Relaxed structures from a DFT study of a vacancy of In next to a vacancy of P in InP (F-43m)

They can include metastable forms and reference structures, such as a clean host or a free molecule. Learned potentials proposed many of the starting structures, and made any amorphous part.

A periodic cell (127 In and 127 P atoms, charge -2), relaxed in r2SCAN:
254
Lattice="-11.8135 11.8135 11.8135 11.8135 -11.8135 11.8135 11.8135 11.8135 -11.8135" pbc="T T T"
In 8.862 11.812 -8.859
P 13.296 7.385 -7.38
P 10.34 10.334 -7.38
P 7.388 13.292 -7.379
In 5.903 5.902 -5.902
In 8.859 8.86 -5.906
In 5.904 11.813 -5.904
P 7.38 4.418 -4.42
P 13.296 4.43 -4.425
P 4.429 7.38 -4.426
P 10.344 7.381 -4.428
P 7.385 10.334 -4.423
P 4.43 19.194 -4.428
In 8.854 5.914 -2.96
In 14.785 5.913 -2.96
In 5.89 14.769 -2.968
In 5.898 2.94 -2.938
In 2.95 5.903 -2.949
In 5.903 8.855 -2.948
In 11.823 8.864 -2.95
In 8.86 11.816 -2.947
P 4.42 4.42 -1.467
P 10.369 4.436 -1.482
P 16.27 4.441 -1.487
P 7.38 7.374 -1.465
P 13.296 7.378 -1.476
P 4.426 10.34 -1.479
P 10.338 10.335 -1.471
P 7.375 13.295 -1.481
P 4.429 16.252 -1.481
P 13.266 1.473 -1.417
In 8.697 3.1 -0.146
In 17.716 0.007 0.008
In 2.959 2.929 0.025
In 14.783 2.974 -0.021
In -0.002 5.907 0
In 5.898 5.892 0.014
In 11.847 5.903 0.03
In 2.952 8.857 -0.002
In 8.863 8.855 0.008
In 5.904 11.814 0
In 2.951 14.769 -0.009
In 2.961 20.662 -0.004
In 5.95 -0.119 0.133
In 11.691 0.335 0.347
P 13.224 -1.43 1.508
P -1.472 1.476 1.477
P 4.435 1.468 1.485
P 16.234 1.473 1.48
P 1.471 4.43 1.479
P 7.349 4.4 1.531
P 13.266 4.371 1.481
P -1.479 7.388 1.477
P 4.425 7.377 1.487
P 10.335 7.372 1.479
P 16.235 7.366 1.481
P 1.475 10.338 1.477
P 7.38 10.333 1.481
P 4.429 13.293 1.477
P 1.482 16.247 1.479
P -1.476 19.19 1.474
P 1.478 22.144 1.476
P 7.554 -1.282 1.667
In 11.691 2.606 2.618
In 5.999 -2.853 2.88
In 17.716 2.945 2.947
In 14.742 5.866 2.942
In 0.005 14.763 2.949
In 2.972 17.737 2.945
In 17.718 -2.956 2.954
In 2.97 -0.009 2.962
In 14.753 -0.019 2.973
In 0.001 2.958 2.97
In -2.951 5.911 2.963
In 2.95 5.893 2.971
In 8.901 5.85 2.967
In 5.916 8.842 2.965
In -0.002 8.862 2.958
In 11.815 8.851 2.952
In 2.958 11.81 2.955
In 8.858 11.815 2.957
In 5.909 14.779 2.95
In 0.005 20.669 2.951
In 11.721 -2.863 3.053
In 5.95 2.82 3.073
P 10.165 -1.292 4.246
P 7.554 1.286 4.236
P 10.366 4.234 4.279
P 7.387 -4.391 4.423
P 13.279 -4.414 4.419
P 4.455 -1.472 4.426
P 16.253 -1.486 4.44
P 13.224 1.446 4.383
P 1.478 1.478 4.436
P 4.433 4.418 4.424
P 16.237 4.416 4.428
P 7.396 7.347 4.421
P -4.428 7.387 4.444
P 1.472 7.39 4.442
P 13.277 7.353 4.421
P -1.481 10.338 4.438
P 4.43 10.327 4.439
P 10.333 10.329 4.429
P -4.434 13.286 4.434
P 1.481 13.288 4.434
P 7.378 13.291 4.434
P -1.476 16.238 4.432
P 4.435 16.252 4.433
P -4.429 19.19 4.433
P -1.47 4.452 4.455
In 8.937 -2.847 5.801
In 11.721 -0.1 5.816
In 5.999 0.074 5.807
In 8.777 2.84 5.789
In 14.709 2.922 5.849
In 11.781 5.777 5.796
In 5.93 -5.873 5.883
In 11.811 -5.883 5.905
In 14.751 -2.957 5.91
In 2.981 -2.934 5.887
In 0.005 0.003 5.912
In -2.953 2.962 5.915
In 2.961 2.958 5.919
In 5.905 5.882 5.913
In 17.711 5.898 5.907
In 8.86 8.833 5.902
In 14.755 8.836 5.902
In -2.954 8.866 5.934
In 2.941 8.865 5.931
In -5.897 11.802 5.925
In 0.001 11.815 5.916
In 5.902 11.812 5.916
In 11.811 11.809 5.905
In -2.951 14.759 5.912
In 2.965 14.771 5.908
In 0.01 17.717 5.903
In -0.008 5.946 5.954
P 7.387 -1.469 7.345
P 10.33 1.465 7.337
P 7.408 4.401 7.348
P 10.35 7.314 7.321
P 7.387 -7.373 7.372
P 13.285 -7.381 7.382
P 4.436 -4.423 7.377
P 10.321 -4.401 7.354
P 1.483 -1.48 7.382
P 13.279 -1.465 7.368
P -1.476 1.48 7.391
P 4.45 1.463 7.358
P 16.222 1.482 7.36
P -4.425 4.442 7.393
P 1.473 4.44 7.396
P 13.276 4.407 7.36
P 4.43 7.381 7.386
P -4.418 10.346 7.42
P 1.463 10.346 7.414
P 7.385 10.323 7.38
P 13.286 10.325 7.377
P -7.389 13.281 7.39
P -1.478 13.288 7.395
P 4.421 13.286 7.401
P 10.334 13.29 7.379
P -1.463 7.446 7.453
In 8.87 -5.883 8.837
In 11.811 -2.951 8.837
In 5.93 -2.929 8.826
In 2.972 0.008 8.844
In 8.859 0.003 8.815
In 14.754 -0.004 8.843
In 11.785 2.921 8.823
In 5.907 2.955 8.833
In 8.855 5.883 8.833
In 14.751 5.89 8.839
In 11.805 8.813 8.821
In 5.923 14.771 8.849
In 11.812 -8.86 8.86
In -0.003 2.964 8.873
In -2.959 5.935 8.885
In 2.938 5.929 8.877
In -5.908 8.854 8.886
In 5.898 8.86 8.869
In -8.864 11.796 8.874
In -2.913 11.801 8.917
In 2.929 11.825 8.901
In 8.863 11.804 8.856
In 0.033 14.737 8.864
In -0.033 8.971 8.99
P 13.285 -10.339 10.338
P 10.332 -7.375 10.329
P 7.388 -4.418 10.327
P 13.285 -4.428 10.335
P 4.435 -1.48 10.329
P 10.335 -1.47 10.323
P 1.482 1.474 10.334
P 7.382 1.475 10.322
P 13.287 1.481 10.328
P -1.477 4.442 10.348
P 4.429 4.434 10.329
P 10.337 4.419 10.325
P 7.388 7.374 10.325
P 13.286 7.371 10.327
P -7.38 10.343 10.349
P 10.344 10.312 10.315
P 7.389 13.286 10.335
P -4.406 7.419 10.367
P 1.462 7.407 10.36
P 4.423 10.339 10.351
P -4.464 13.236 10.367
P -1.448 10.488 10.534
In 8.865 -8.858 11.811
In 5.923 -5.895 11.809
In 2.965 -2.954 11.81
In 8.866 -2.944 11.802
In 0.005 0.004 11.817
In 5.909 0.003 11.802
In 11.811 -0.001 11.801
In -2.963 2.967 11.815
In 2.951 2.962 11.811
In 8.851 2.952 11.801
In -5.906 5.935 11.812
In -0.028 5.944 11.846
In 5.89 5.921 11.811
In 11.811 5.894 11.804
In 2.895 8.918 11.845
In 8.86 8.852 11.806
In 11.814 11.797 11.809
In -3.037 8.978 11.928
P 7.389 -7.382 13.295
P 1.481 -1.481 13.292
P 7.378 -1.48 13.289
P -1.48 1.48 13.29
P 4.429 1.476 13.287
P 10.333 1.477 13.287
P -4.431 4.445 13.292
P 1.474 4.439 13.287
P 7.375 4.434 13.285
P -7.364 7.409 13.304
P -1.483 7.43 13.302
P 4.409 7.407 13.285
P 7.388 10.333 13.288
In 5.902 -2.963 14.769
In 2.958 -0.001 14.771
In 8.858 -0.003 14.766
In -0.002 2.966 14.768
In 5.904 2.953 14.767
In 2.94 5.924 14.771
In 8.86 5.901 14.764
In -2.955 5.952 14.764
P 1.475 1.477 16.243
P -1.478 4.444 16.237
P 4.426 4.432 16.241
P 4.43 -1.485 16.254
In -2.948 2.965 17.712
In 2.952 2.956 17.724
